Relaxed crystal structures

CaUAu4Ga4 (P4mm), relaxed in PBE:
{"group": "P4mm", "cell": {"a": 4.388, "c": 10.705}, "sites": [["U", "1a", 0, 0, 0.746], ["Ca", "1b", 0.5, 0.5, 0.2493], ["Ga", "2c", 0.5, 0, 0.9881], ["Au", "1a", 0, 0, 0.1239], ["Au", "1b", 0.5, 0.5, 0.8564], ["Au", "2c", 0.5, 0, 0.4968], ["Ga", "1a", 0, 0, 0.3602], ["Ga", "1b", 0.5, 0.5, 0.6257]]}
